Relaxed structures from a DFT study of Co on Cd's site at the I2 stacking fault on (0001) in CdS (P63mc)

They can include metastable forms and reference structures, such as a clean host or a free molecule. Learned potentials proposed many of the starting structures, and made any amorphous part.

A guest at one site (Cd95CoS96, net moment 3 μB), relaxed in r2SCAN:
192
Lattice="12.4917 -7.2121 0 0 14.4242 0 -2.082 -1.202 27.0713" pbc="T T T"
S 6.244 -3.605 2.537
S 10.41 -3.606 2.537
S 0.016 0.009 2.5
S 4.149 0.009 2.499
S 8.326 0.001 2.536
S 2.082 3.589 2.499
S 6.246 3.606 2.537
S 10.412 3.607 2.537
S 0.001 7.21 2.537
S 4.164 7.21 2.536
S 8.33 7.213 2.537
S 2.082 10.818 2.537
Cd 10.422 -6.015 3.357
Cd 4.163 -2.391 3.357
Cd 8.328 -2.403 3.372
Cd 2.083 1.202 3.384
Cd 6.234 1.197 3.357
Cd 10.41 1.202 3.372
Cd 0.011 4.8 3.357
Cd 4.154 4.8 3.357
Cd 8.328 4.808 3.372
Cd 2.083 8.414 3.372
Cd 6.246 8.414 3.372
Cd 0.002 12.033 3.357
S 10.414 -6.012 5.911
S 4.165 -2.4 5.911
S 8.329 -2.403 5.922
S 2.083 1.202 5.927
S 6.243 1.2 5.911
S 10.409 1.202 5.922
S 0.004 4.806 5.911
S 4.16 4.807 5.911
S 8.327 4.808 5.923
S 2.083 8.415 5.922
S 6.245 8.414 5.922
S 0 12.024 5.911
Cd 6.244 -3.604 6.754
Cd 10.413 -3.607 6.75
Cd -0.002 -0.001 6.761
Cd 4.167 -0.001 6.762
Cd 8.325 0.002 6.758
Cd 2.083 3.609 6.762
Cd 6.242 3.604 6.751
Cd 10.413 3.608 6.754
Cd 0 7.209 6.754
Cd 4.164 7.209 6.758
Cd 8.331 7.214 6.754
Cd 2.083 10.822 6.75
S 6.247 -3.607 9.306
S 10.411 -3.605 9.303
S 0 0 9.31
S 4.166 0 9.311
S 8.327 0.001 9.31
S 2.083 3.608 9.311
S 6.243 3.605 9.303
S 10.41 3.606 9.306
S 0 7.214 9.306
S 4.165 7.211 9.31
S 8.328 7.213 9.306
S 2.084 10.818 9.303
Cd 10.408 -6.008 10.141
Cd 4.165 -2.406 10.143
Cd 8.329 -2.404 10.144
Cd 2.083 1.203 10.143
Cd 6.247 1.204 10.15
Cd 10.41 1.203 10.146
Cd -0.001 4.811 10.143
Cd 4.166 4.808 10.15
Cd 8.326 4.807 10.138
Cd 2.082 8.415 10.144
Cd 6.247 8.414 10.146
Cd 0.001 12.018 10.141
S 10.408 -6.008 12.693
S 4.168 -2.407 12.695
S 8.327 -2.405 12.698
S 2.084 1.203 12.694
S 6.246 1.204 12.702
S 10.412 1.202 12.699
S 0 4.813 12.695
S 4.166 4.807 12.702
S 8.324 4.806 12.691
S 2.081 8.414 12.698
S 6.247 8.416 12.699
S 0.001 12.018 12.693
Cd 8.329 -4.808 13.544
Cd 2.085 -1.203 13.526
Cd 6.246 -1.201 13.54
Cd 10.408 -1.203 13.54
Cd 0 2.407 13.526
Cd 4.163 2.403 13.546
Cd 8.331 2.405 13.54
Cd 2.083 6.01 13.54
Cd 6.248 6.012 13.54
Cd 10.407 6.009 13.524
Cd 0.001 9.617 13.543
Cd 4.163 9.615 13.54
S 8.332 -4.81 16.097
S 2.085 -1.204 16.076
S 6.243 -1.198 16.093
S 10.408 -1.207 16.093
S 0 2.408 16.076
S 4.161 2.402 16.099
S 8.334 2.406 16.093
S 2.084 6.005 16.093
S 6.25 6.014 16.093
S 10.407 6.008 16.074
S 0 9.62 16.097
S 4.159 9.617 16.093
Cd 6.245 -3.606 16.924
Cd 10.417 -3.611 16.941
Cd 0 0 16.897
Cd 4.156 -0.004 16.941
Cd 8.328 0.001 16.931
Cd 2.075 3.601 16.941
Cd 6.247 3.607 16.924
Cd 10.411 3.615 16.941
Cd 0 7.211 16.924
Cd 4.164 7.212 16.931
Cd 8.337 7.209 16.94
Cd 2.082 10.827 16.941
S 0 0 19.441
S 6.248 -3.607 19.475
S 10.431 -3.617 19.494
S 4.145 -0.012 19.494
S 8.328 0 19.484
S 2.062 3.595 19.494
S 6.246 3.606 19.475
S 10.41 3.63 19.493
S 0.001 7.213 19.475
S 4.165 7.212 19.484
S 8.349 7.2 19.493
S 2.083 10.841 19.494
Cd 8.331 -4.81 20.3
Cd 6.241 -1.202 20.313
Cd 10.413 -1.206 20.313
Cd 4.162 2.402 20.3
Cd 8.331 2.409 20.313
Cd 2.08 6.006 20.313
Cd 6.252 6.01 20.313
Cd 0.001 9.62 20.3
Cd 4.162 9.621 20.312
Cd 2.049 -1.183 20.361
Cd 0.001 2.366 20.361
Cd 10.444 6.029 20.361
S 8.323 -4.805 22.848
S 4.17 2.407 22.848
S 0.001 9.61 22.848
S 6.212 -1.186 22.862
S 10.414 -1.24 22.862
S 1.911 -1.103 22.92
S 0.001 2.206 22.92
S 8.36 2.426 22.862
S 2.079 5.972 22.862
S 6.282 6.026 22.862
S 10.582 6.109 22.92
S 4.134 9.638 22.862
Cd 10.441 -3.663 23.678
Cd 6.239 -3.602 23.681
Co 0.001 0 23.683
Cd 4.1 0.002 23.678
Cd 8.329 0 23.673
Cd 2.052 3.549 23.678
Cd 6.254 3.61 23.681
Cd 10.445 3.661 23.678
Cd 0.001 7.204 23.681
Cd 4.165 7.212 23.673
Cd 8.393 7.214 23.678
Cd 2.049 10.873 23.678
S 0 0 26.022
S 6.246 -3.606 26.229
S 10.414 -3.612 26.227
S 4.158 0 26.226
S 8.328 0 26.225
S 2.079 3.6 26.226
S 6.247 3.606 26.229
S 10.413 3.612 26.227
S 0 7.211 26.229
S 4.165 7.212 26.224
S 8.335 7.212 26.227
S 2.079 10.824 26.227
Cd -2.043 -1.18 27.014
Cd 2.044 -1.18 27.014
Cd 0 2.36 27.014
Cd 4.161 -4.806 27.058
Cd 8.328 -4.808 27.059
Cd 6.243 -1.2 27.057
Cd 4.164 2.404 27.058
Cd 8.332 2.406 27.058
Cd -2.081 6.006 27.058
Cd 2.082 6.006 27.057
Cd 6.25 6.012 27.058
Cd 0.001 9.616 27.058

A guest at one site (Cd95CoS96, net moment 3 μB), relaxed in r2SCAN:
192
Lattice="12.4917 -7.2121 0 0 14.4242 0 -2.082 -1.202 27.0713" pbc="T T T"
Cd 10.411 3.604 0.001
Cd 8.327 7.213 0.001
S 6.247 -3.608 2.548
S 10.408 -3.606 2.549
S 0.001 0 2.541
S 4.164 -0.001 2.545
S 8.328 0 2.545
S 2.081 3.606 2.545
S 6.246 3.606 2.547
S -0.001 7.214 2.548
S 4.164 7.212 2.545
S 2.081 10.816 2.549
S 10.412 3.605 2.552
S 8.329 7.214 2.552
Cd 10.414 -6.011 3.388
Cd 4.164 -2.405 3.383
Cd 8.326 -2.402 3.388
Cd 2.081 1.201 3.382
Cd 6.246 1.201 3.382
Cd 10.407 1.201 3.39
Cd 0 4.808 3.383
Cd 4.164 4.808 3.382
Cd 8.328 4.808 3.385
Cd 2.084 8.411 3.388
Cd 6.244 8.412 3.39
Cd 0.002 12.024 3.388
S 10.42 -6.012 5.941
S 4.164 -2.402 5.935
S 8.325 -2.395 5.94
S 2.084 1.204 5.932
S 6.244 1.203 5.933
S 10.401 1.2 5.942
S 0.002 4.808 5.935
S 4.164 4.806 5.933
S 8.327 4.808 5.936
S 2.088 8.407 5.94
S 6.24 8.408 5.942
S 0.004 12.03 5.941
Cd 6.246 -3.609 6.767
Cd 10.407 -3.604 6.767
Cd 0.012 0.007 6.797
Cd 4.164 0.003 6.773
Cd 8.316 0.007 6.796
Cd 2.085 3.605 6.773
Cd 6.244 3.605 6.773
Cd 10.414 3.609 6.767
Cd -0.003 7.214 6.767
Cd 4.164 7.199 6.796
Cd 8.332 7.214 6.767
Cd 2.083 10.815 6.767
S 6.245 -3.618 9.318
S 10.4 -3.597 9.317
S 4.165 -0.002 9.323
S 2.08 3.609 9.323
S 6.249 3.608 9.323
S 10.421 3.615 9.318
S -0.012 7.218 9.318
S 8.341 7.218 9.318
S 2.084 10.806 9.317
S 0.034 0.02 9.352
S 8.295 0.02 9.351
S 4.164 7.174 9.351
Cd 4.164 -2.41 10.144
Cd -0.006 4.812 10.144
Cd 8.335 4.812 10.144
Cd 10.421 -6.002 10.154
Cd 8.317 -2.398 10.154
Cd 2.117 1.223 10.209
Cd 6.212 1.223 10.208
Cd 10.4 1.21 10.153
Cd 4.164 4.769 10.208
Cd 2.082 8.402 10.153
Cd 6.248 8.402 10.153
Cd 0.013 12.027 10.154
S 10.445 -5.992 12.705
S 4.164 -2.407 12.693
S 8.297 -2.382 12.705
S 10.377 1.219 12.704
S -0.003 4.811 12.693
S 8.332 4.811 12.693
S 2.085 8.377 12.704
S 6.244 8.377 12.704
S 0.032 12.042 12.705
S 2.256 1.303 12.769
S 6.074 1.303 12.768
S 4.165 4.61 12.768
Cd 8.328 -4.807 13.52
Cd 10.403 -1.197 13.523
Cd 2.114 -1.144 13.525
Cd 6.215 -1.144 13.525
Cd 0.066 2.403 13.525
Co 4.165 2.406 13.538
Cd 8.264 2.403 13.525
Cd 2.116 5.956 13.525
Cd 6.213 5.956 13.525
Cd 10.418 6.015 13.523
Cd 0 9.617 13.52
Cd 4.164 9.608 13.523
S 4.164 2.405 15.868
S 8.328 -4.808 16.072
S 2.082 -1.194 16.074
S 6.246 -1.195 16.074
S 10.412 -1.204 16.073
S 0.007 2.4 16.074
S 8.321 2.4 16.074
S 2.088 6.006 16.074
S 6.239 6.007 16.074
S 10.407 6.008 16.073
S 0 9.616 16.072
S 4.164 9.619 16.073
Cd 6.246 -3.601 16.907
Cd 10.414 -3.609 16.907
Cd -0.005 -0.003 16.914
Cd 4.164 0.043 16.861
Cd 8.332 -0.003 16.913
Cd 2.119 3.585 16.861
Cd 6.21 3.585 16.861
Cd 10.405 3.603 16.907
Cd 0.004 7.209 16.907
Cd 4.164 7.217 16.913
Cd 8.323 7.21 16.907
Cd 2.082 10.823 16.907
S 4.163 0.017 19.418
S 2.096 3.597 19.418
S 6.231 3.597 19.418
S 6.245 -3.604 19.458
S 10.411 -3.608 19.458
S -0.002 -0.001 19.462
S 8.328 -0.001 19.461
S 10.407 3.604 19.458
S 0.001 7.21 19.458
S 4.163 7.213 19.461
S 8.325 7.21 19.458
S 2.082 10.82 19.457
Cd 8.327 -4.809 20.293
Cd 2.092 -1.195 20.278
Cd 6.235 -1.195 20.279
Cd 10.411 -1.204 20.295
Cd 0.012 2.409 20.278
Cd 4.164 2.403 20.303
Cd 8.315 2.409 20.279
Cd 2.083 5.996 20.279
Cd 6.244 5.996 20.279
Cd 10.407 6.008 20.295
Cd 0 9.615 20.293
Cd 4.163 9.617 20.295
S 8.327 -4.809 22.844
S 2.086 -1.201 22.832
S 6.242 -1.201 22.832
S 10.409 -1.203 22.845
S 0.003 2.406 22.832
S 4.164 2.404 22.846
S 8.323 2.406 22.832
S 2.081 6.005 22.832
S 6.245 6.004 22.832
S 10.409 6.009 22.845
S -0.001 9.615 22.844
S 4.163 9.615 22.845
Cd 6.245 -3.604 23.677
Cd 10.412 -3.609 23.678
Cd 0.003 0.001 23.67
Cd 4.163 -0.003 23.682
Cd 8.324 0.002 23.673
Cd 2.08 3.606 23.682
Cd 6.247 3.606 23.685
Cd 10.406 3.602 23.677
Cd 0.002 7.21 23.677
Cd 4.164 7.207 23.673
Cd 8.323 7.21 23.677
Cd 2.081 10.82 23.678
S 6.245 -3.606 26.229
S 10.409 -3.607 26.229
S 0 0 26.223
S 4.164 -0.001 26.231
S 8.327 0 26.225
S 2.081 3.605 26.231
S 6.247 3.606 26.234
S 10.409 3.603 26.229
S 0 7.211 26.229
S 4.164 7.211 26.226
S 8.325 7.212 26.229
S 2.081 10.817 26.23
Cd 8.327 -4.809 27.068
Cd 2.08 -1.203 27.066
Cd 6.247 -1.203 27.066
Cd 10.409 -1.202 27.067
Cd -0.001 2.402 27.066
Cd 4.164 2.404 27.067
Cd 2.083 6.011 27.066
Cd -0.001 9.615 27.068
Cd 4.164 9.614 27.067
Cd -2.082 13.222 27.061

A guest at one site (Cd95CoS96, net moment 3 μB), relaxed in r2SCAN:
192
Lattice="12.4917 -7.2121 0 0 14.4242 0 -2.082 -1.202 27.0713" pbc="T T T"
Cd 6.245 -3.606 0.006
Cd 10.411 -3.608 0.009
Cd 8.327 0.001 0.005
Cd 6.244 3.605 0.011
Cd 10.412 3.606 0.006
Cd 0 7.211 0.006
Cd 4.164 7.211 0.006
Cd 8.329 7.214 0.006
Cd 2.081 10.82 0.009
S -0.003 -0.002 2.539
S 4.168 -0.002 2.541
S 2.082 3.61 2.541
S 6.241 -3.605 2.558
S 10.414 -3.608 2.561
S 8.324 0.004 2.558
S 6.242 3.604 2.563
S 10.416 3.607 2.558
S -0.001 7.207 2.558
S 4.166 7.207 2.558
S 8.332 7.216 2.558
S 2.082 10.823 2.561
Cd 10.419 -6.014 3.403
Cd 4.163 -2.396 3.403
Cd 8.328 -2.404 3.385
Cd 2.082 1.202 3.355
Cd 6.238 1.198 3.404
Cd 10.41 1.202 3.392
Cd 0.007 4.803 3.403
Cd 4.157 4.803 3.403
Cd 8.329 4.809 3.385
Cd 2.082 8.414 3.385
Cd 6.246 8.414 3.392
Cd 0.002 12.029 3.403
S 8.331 -2.405 5.936
S 2.083 1.202 5.899
S 10.411 1.202 5.945
S 8.327 4.807 5.936
S 2.083 8.417 5.936
S 6.247 8.414 5.945
S 10.431 -6.022 5.956
S 4.165 -2.381 5.955
S 6.227 1.19 5.956
S 0.021 4.796 5.955
S 4.145 4.796 5.956
S 0.001 12.044 5.956
Cd 6.245 -3.601 6.773
Cd 10.414 -3.608 6.765
Cd 0.035 0.02 6.823
Cd 4.13 0.02 6.822
Cd 8.324 -0.001 6.773
Cd 2.083 3.566 6.822
Cd 6.244 3.604 6.766
Cd 10.413 3.611 6.773
Cd 0.004 7.208 6.773
Cd 4.162 7.208 6.773
Cd 8.334 7.211 6.773
Cd 2.083 10.822 6.766
S 6.218 -3.584 9.323
S 10.409 -3.605 9.314
S 8.296 0.014 9.323
S 6.25 3.607 9.314
S 10.44 3.628 9.323
S 0.006 7.176 9.323
S 4.16 7.176 9.323
S 8.363 7.226 9.323
S 2.083 10.815 9.314
S 0.175 0.1 9.381
S 3.992 0.1 9.381
S 2.083 3.406 9.381
Cd 10.475 -6.014 10.137
Cd 8.324 -2.401 10.142
Cd 4.136 -2.347 10.137
Co 2.083 1.202 10.15
Cd 6.183 1.199 10.137
Cd 10.411 1.202 10.131
Cd 0.036 4.754 10.137
Cd 4.13 4.754 10.136
Cd 8.334 4.811 10.143
Cd 2.083 8.408 10.143
Cd 6.247 8.414 10.131
Cd 0.03 12.077 10.137
S 2.083 1.202 12.48
S 10.418 -6.016 12.687
S 4.166 -2.395 12.686
S 8.333 -2.407 12.692
S 6.24 1.196 12.686
S 10.411 1.202 12.683
S 0.009 4.805 12.686
S 4.156 4.805 12.686
S 8.324 4.805 12.692
S 2.083 8.419 12.692
S 6.247 8.414 12.683
S -0.001 12.029 12.687
Cd 8.334 -4.814 13.52
Cd 2.083 -1.161 13.471
Cd 6.251 -1.205 13.528
Cd 10.418 -1.204 13.519
Cd 0.037 2.383 13.471
Cd 4.129 2.383 13.471
Cd 8.323 2.398 13.519
Cd 2.083 6.015 13.528
Cd 6.239 6.008 13.519
Cd 10.406 6.007 13.529
Cd -0.002 9.624 13.52
Cd 4.167 9.623 13.519
S 2.082 -1.184 16.029
S 0.016 2.395 16.029
S 4.148 2.395 16.029
S 8.333 -4.813 16.071
S 6.249 -1.204 16.077
S 10.416 -1.204 16.071
S 8.323 2.399 16.071
S 2.083 6.013 16.077
S 6.24 6.008 16.071
S 10.407 6.008 16.078
S -0.001 9.622 16.071
S 4.166 9.622 16.071
Cd 6.252 -3.608 16.912
Cd 10.428 -3.616 16.89
Cd 0.003 0.001 16.901
Cd 4.162 0.001 16.901
Cd 8.333 -0.005 16.913
Cd 2.082 3.604 16.901
Cd 6.228 3.596 16.889
Cd 10.404 3.603 16.913
Cd 0.001 7.218 16.912
Cd 4.163 7.219 16.913
Cd 8.323 7.208 16.913
Cd 2.083 10.839 16.89
S 10.415 -3.609 19.445
S 6.241 3.603 19.444
S 2.082 10.824 19.445
S 6.247 -3.607 19.462
S 0.002 0.001 19.452
S 4.163 0.001 19.452
S 8.329 -0.002 19.463
S 2.082 3.605 19.452
S 10.407 3.605 19.463
S 0 7.213 19.462
S 4.163 7.214 19.463
S 8.325 7.21 19.463
Cd 8.333 -4.807 20.292
Cd 2.082 -1.201 20.295
Cd 6.244 -1.201 20.295
Cd 10.412 -1.207 20.294
Cd 0.001 2.404 20.295
Cd 4.163 2.404 20.295
Cd 8.321 2.405 20.294
Cd 2.082 6.008 20.295
Cd 6.243 6.004 20.294
Cd 10.411 6.011 20.293
Cd 0.004 9.62 20.292
Cd 4.161 9.62 20.294
S 8.328 -4.807 22.844
S 2.083 -1.202 22.845
S 6.246 -1.203 22.847
S 10.41 -1.202 22.846
S 0 2.405 22.845
S 4.165 2.405 22.845
S 8.324 2.404 22.846
S 2.081 6.01 22.847
S 6.244 6.007 22.846
S 10.41 6.01 22.845
S 0.001 9.615 22.844
S 4.164 9.617 22.846
Cd 6.246 -3.606 23.687
Cd 10.409 -3.606 23.684
Cd 0 0 23.681
Cd 4.165 0.001 23.683
Cd 8.328 0 23.685
Cd 2.083 3.607 23.683
Cd 6.245 3.605 23.692
Cd 10.409 3.604 23.679
Cd 0 7.212 23.687
Cd 4.164 7.212 23.685
Cd 8.326 7.213 23.679
Cd 2.082 10.817 23.684
S 6.246 -3.607 26.24
S 10.407 -3.605 26.234
S 0 0 26.231
S 4.166 0.002 26.234
S 8.328 0 26.238
S 2.085 3.607 26.234
S 6.245 3.605 26.243
S 10.41 3.602 26.231
S 0 7.213 26.24
S 4.164 7.212 26.238
S 8.325 7.214 26.231
S 2.081 10.815 26.234
Cd 2.084 -1.203 27.062
Cd 0 2.407 27.062
Cd 10.406 6.008 27.06

A guest at one site (Cd95CoS96, net moment 3 μB), relaxed in r2SCAN:
192
Lattice="12.4917 -7.2121 0 0 14.4242 0 -2.082 -1.202 27.0713" pbc="T T T"
S 6.245 -3.605 2.539
S 10.411 -3.607 2.537
S 0 0 2.545
S 4.165 0 2.544
S 8.327 0.001 2.543
S 2.083 3.606 2.544
S 6.246 3.606 2.537
S 10.412 3.606 2.54
S 0.001 7.21 2.539
S 4.165 7.211 2.543
S 8.33 7.213 2.54
S 2.082 10.819 2.537
Cd 10.41 -6.009 3.381
Cd 4.163 -2.405 3.379
Cd 8.328 -2.405 3.376
Cd 2.083 1.202 3.382
Cd 6.247 1.204 3.382
Cd 10.412 1.202 3.378
Cd -0.001 4.807 3.379
Cd 4.167 4.807 3.382
Cd 8.329 4.808 3.374
Cd 2.081 8.414 3.376
Cd 6.247 8.415 3.378
Cd 0.002 12.019 3.381
S 10.41 -6.01 5.932
S 4.162 -2.403 5.93
S 8.327 -2.407 5.929
S 2.083 1.202 5.933
S 6.245 1.205 5.933
S 10.414 1.202 5.93
S 0 4.805 5.93
S 4.167 4.805 5.933
S 8.331 4.809 5.926
S 2.079 8.414 5.929
S 6.248 8.417 5.93
S 0.001 12.019 5.932
Cd 6.243 -3.604 6.772
Cd 10.41 -3.606 6.771
Cd 0 0 6.767
Cd 4.165 -0.001 6.771
Cd 8.329 -0.001 6.759
Cd 2.082 3.606 6.771
Cd 6.252 3.609 6.774
Cd 10.409 3.606 6.77
Cd 0.001 7.207 6.772
Cd 4.164 7.213 6.759
Cd 8.328 7.211 6.769
Cd 2.083 10.818 6.771
S 6.233 -3.598 9.325
S 10.408 -3.606 9.323
S 0.001 0 9.318
S 4.166 0.002 9.323
S 8.329 0 9.309
S 2.085 3.606 9.323
S 6.261 3.614 9.326
S 10.411 3.604 9.321
S 0.001 7.196 9.325
S 4.165 7.212 9.309
S 8.328 7.214 9.321
S 2.081 10.816 9.323
Cd 8.323 -2.402 10.148
Cd 6.251 1.206 10.148
Cd 10.412 1.196 10.147
Cd 4.17 4.81 10.148
Cd 2.082 8.408 10.148
Cd 6.242 8.418 10.147
Cd 10.412 -6.011 10.157
Cd 4.152 -2.397 10.177
Cd 2.081 1.201 10.157
Cd 0.001 4.793 10.177
Cd 8.342 4.816 10.178
Cd 0 12.022 10.157
S 10.408 -6.009 12.707
S 4.132 -2.386 12.734
S 8.316 -2.398 12.699
S 2.085 1.203 12.708
S 6.258 1.209 12.699
S 10.411 1.188 12.699
S 0 4.771 12.734
S 4.177 4.814 12.699
S 8.361 4.827 12.734
S 2.082 8.4 12.699
S 6.235 8.421 12.698
S 0 12.017 12.708
Cd 8.321 -4.804 13.527
Cd 6.236 -1.195 13.541
Cd 10.409 -1.215 13.541
Cd 4.172 2.408 13.527
Cd 8.34 2.409 13.541
Cd 2.084 5.997 13.541
Cd 6.257 6.018 13.541
Cd 0.001 9.608 13.527
Cd 4.153 9.621 13.541
Cd 2.05 -1.183 13.595
Cd 0 2.366 13.595
Cd 10.443 6.029 13.595
S 8.322 -4.805 16.075
S 6.211 -1.184 16.092
S 10.412 -1.242 16.092
S 4.171 2.408 16.075
S 8.361 2.425 16.092
S 2.081 5.97 16.092
S 6.281 6.028 16.092
S 0 9.608 16.076
S 4.131 9.637 16.092
S 1.911 -1.103 16.155
S 0 2.206 16.155
S 10.581 6.109 16.155
Cd 10.439 -3.664 16.914
Cd 6.236 -3.601 16.911
Co 0 0 16.919
Cd 4.099 0.003 16.913
Cd 8.328 0 16.909
Cd 2.053 3.548 16.914
Cd 6.256 3.611 16.911
Cd 10.445 3.66 16.914
Cd 0 7.201 16.911
Cd 4.164 7.212 16.909
Cd 8.393 7.215 16.914
Cd 2.047 10.872 16.914
S 0 0 19.257
S 6.245 -3.606 19.46
S 10.413 -3.612 19.461
S 4.158 0 19.461
S 8.328 0 19.46
S 2.079 3.6 19.461
S 6.247 3.606 19.46
S 10.414 3.611 19.461
S 0 7.211 19.46
S 4.164 7.212 19.46
S 8.334 7.212 19.461
S 2.079 10.823 19.461
Cd 2.044 -1.18 20.248
Cd 0 2.36 20.248
Cd 10.448 6.032 20.248
Cd 8.327 -4.808 20.293
Cd 6.242 -1.201 20.291
Cd 10.411 -1.206 20.291
Cd 4.165 2.404 20.293
Cd 8.331 2.406 20.291
Cd 2.081 6.006 20.291
Cd 6.25 6.011 20.291
Cd 0 9.615 20.293
Cd 4.161 9.619 20.291
S 8.327 -4.808 22.842
S 2.067 -1.193 22.805
S 6.244 -1.201 22.841
S 10.411 -1.204 22.842
S 0 2.387 22.805
S 4.165 2.404 22.842
S 8.33 2.405 22.842
S 2.082 6.008 22.841
S 6.248 6.011 22.842
S 10.425 6.019 22.805
S 0 9.615 22.842
S 4.163 9.618 22.842
Cd 6.246 -3.605 23.678
Cd 10.42 -3.614 23.662
Cd 0 0 23.689
Cd 4.153 -0.005 23.662
Cd 8.328 0 23.677
Cd 2.072 3.598 23.662
Cd 6.247 3.606 23.678
Cd 10.412 3.619 23.662
Cd 0.001 7.211 23.678
Cd 4.164 7.212 23.677
Cd 8.34 7.207 23.662
Cd 2.08 10.831 23.662
S 6.247 -3.606 26.228
S 10.414 -3.609 26.216
S 0 0 26.232
S 4.161 -0.002 26.216
S 8.328 0 26.227
S 2.079 3.604 26.216
S 6.246 3.606 26.228
S 10.41 3.611 26.216
S 0.001 7.213 26.228
S 4.164 7.212 26.227
S 8.332 7.21 26.216
S 2.082 10.823 26.216
Cd 4.161 -4.806 27.059
Cd 8.332 -4.81 27.056
Cd 2.085 -1.203 27.066
Cd 6.243 -1.2 27.062
Cd 0.001 2.406 27.066
Cd 4.161 2.402 27.055
Cd 8.332 2.406 27.059
Cd -2.081 6.006 27.059
Cd 2.083 6.006 27.062
Cd 6.249 6.012 27.059
Cd 10.408 6.009 27.067
Cd 0 9.62 27.056
